Relaxed structures from a DFT study of Y in place of Hf at the 180° domain wall on (010) in polar orthorhombic (Pca21) HfO2

They can include metastable forms and reference structures, such as a clean host or a free molecule. Learned potentials proposed many of the starting structures, and made any amorphous part.

The defect with the wall at one place (Hf55O112Y, charge -1), relaxed in r2SCAN+rVV10:
168
Lattice="5.013 5.2835 0 -5.013 5.2835 0 0.0002 0.0002 35.412" pbc="T T T"
O -1.21 1.379 0.221
O -3.716 6.543 0.221
O 1.297 6.543 0.221
O -1.21 6.663 0.221
Hf 0.079 2.821 1.165
Hf -2.427 5.101 1.165
Hf 2.586 5.101 1.165
Hf 0.079 8.105 1.165
O -3.075 3.32 2.137
O 1.938 3.32 2.137
O -0.569 4.602 2.137
O -0.569 9.886 2.137
O -0.559 1.959 2.896
O -3.066 5.964 2.896
O 1.947 5.964 2.896
O -0.559 7.242 2.896
Hf 0.104 0.173 3.872
Hf 0.104 5.457 3.872
Hf -2.402 7.749 3.872
Hf 2.611 7.749 3.872
O -1.15 3.866 4.845
O -3.656 4.057 4.844
O 1.357 4.057 4.845
O -1.15 9.149 4.844
O -1.157 1.223 5.239
O -1.157 6.506 5.239
O -3.664 6.7 5.239
O 1.349 6.7 5.239
Hf 0.1 2.812 6.232
Hf -2.407 5.11 6.232
Hf 2.606 5.11 6.233
Hf 0.099 8.096 6.232
O -3.096 3.337 7.21
O 1.917 3.337 7.211
O -0.59 4.585 7.212
O -0.588 9.87 7.21
O -0.597 1.94 7.924
O -3.104 5.983 7.923
O 1.909 5.984 7.923
O -0.598 7.223 7.923
Hf 0.094 0.168 8.936
Hf 0.094 5.452 8.936
Hf -2.413 7.753 8.936
Hf 2.6 7.755 8.936
O -1.151 3.858 9.904
O -3.657 4.065 9.9
O 1.355 4.066 9.901
O -1.152 9.141 9.898
O 1.337 1.42 10.288
O -1.171 6.5 10.285
O 3.842 6.503 10.284
O 1.336 6.705 10.286
Hf 0.093 2.813 11.3
Hf -2.414 5.11 11.303
Hf 2.602 5.111 11.3
Hf 0.093 8.097 11.3
O -3.102 3.333 12.264
O 1.913 3.335 12.261
O -0.596 4.585 12.272
O -0.586 9.879 12.251
O -0.609 1.938 12.979
O -3.119 5.977 12.986
O 1.892 5.985 12.979
O -0.617 7.214 12.972
Hf 0.072 0.163 14.007
Hf 0.08 5.46 14.005
Hf -2.438 7.751 14
Hf 2.588 7.756 14.005
O -1.177 9.149 14.889
O -1.17 3.873 14.963
O -3.675 4.05 14.961
O 1.336 4.055 14.952
O 3.821 6.517 15.335
O 1.325 6.703 15.348
O 1.319 1.408 15.363
O -1.182 6.529 15.354
Hf 0.081 2.823 16.369
Hf -2.411 5.114 16.365
Hf 2.578 5.105 16.356
Hf 0.074 8.116 16.355
O -0.647 9.857 17.198
O 1.896 3.343 17.349
O -0.56 4.64 17.3
O -3.139 3.382 17.371
O -0.659 2.032 18.035
O -2.958 6.026 18.055
O 1.931 5.982 18.082
O -0.536 7.281 18.11
Y 0.095 0.139 19.048
Hf 0.09 5.459 19.065
Hf -2.405 7.751 19.085
Hf 2.589 7.755 19.092
O -1.144 3.903 20.036
O -3.619 3.972 20.135
O 1.343 4.052 20.055
O -1.195 9.099 20.146
O -1.202 1.321 20.549
O -1.143 6.499 20.46
O -3.618 6.719 20.509
O 1.333 6.651 20.466
Hf 0.096 2.814 21.42
Hf -2.401 5.104 21.43
Hf 2.613 5.107 21.431
Hf 0.114 8.081 21.439
O 1.935 3.342 22.448
O -0.563 4.6 22.422
O -0.545 9.891 22.429
O -3.061 3.322 22.462
O -0.533 1.975 23.217
O -3.053 5.954 23.201
O 1.953 5.959 23.196
O -0.56 7.243 23.197
Hf 0.099 0.181 24.136
Hf 0.095 5.46 24.135
Hf -2.419 7.742 24.134
Hf 2.609 7.739 24.146
O -3.693 3.905 25.121
O 1.317 3.908 25.119
O -1.187 4.016 25.114
O -1.189 9.297 25.109
O -1.155 1.249 25.563
O -1.157 6.537 25.554
O -3.663 6.667 25.557
O 1.347 6.663 25.553
Hf 0.056 2.82 26.474
Hf -2.451 5.102 26.473
Hf 2.562 5.099 26.473
Hf 0.054 8.102 26.471
O -1.804 3.321 27.469
O -4.312 4.6 27.471
O 0.702 4.599 27.472
O -1.805 8.604 27.469
O 0.681 1.963 28.233
O -1.826 5.959 28.233
O 3.186 5.957 28.234
O 0.681 7.246 28.231
Hf 0.021 0.175 29.18
Hf 0.021 5.459 29.18
Hf -2.486 7.746 29.18
Hf 2.527 7.746 29.179
O 1.284 3.873 30.172
O -1.223 4.049 30.171
O 3.79 4.048 30.171
O 1.284 9.156 30.172
O -1.235 1.409 30.579
O -3.741 6.513 30.579
O 1.272 6.513 30.578
O -1.235 6.692 30.579
Hf 0.02 2.816 31.535
Hf -2.486 5.106 31.535
Hf 2.527 5.106 31.535
Hf 0.02 8.099 31.535
O -1.826 3.322 32.517
O -4.332 4.6 32.517
O 0.681 4.6 32.517
O -1.826 8.606 32.517
O 0.685 1.963 33.28
O -1.821 5.959 33.28
O 3.192 5.959 33.28
O 0.685 7.247 33.28
Hf 0.039 0.18 34.242
Hf 0.04 5.463 34.242
Hf -2.467 7.742 34.242
Hf 2.546 7.742 34.242
O -1.179 3.902 35.194
O -3.686 4.02 35.194
O 1.328 4.02 35.194
O -1.179 9.186 35.194
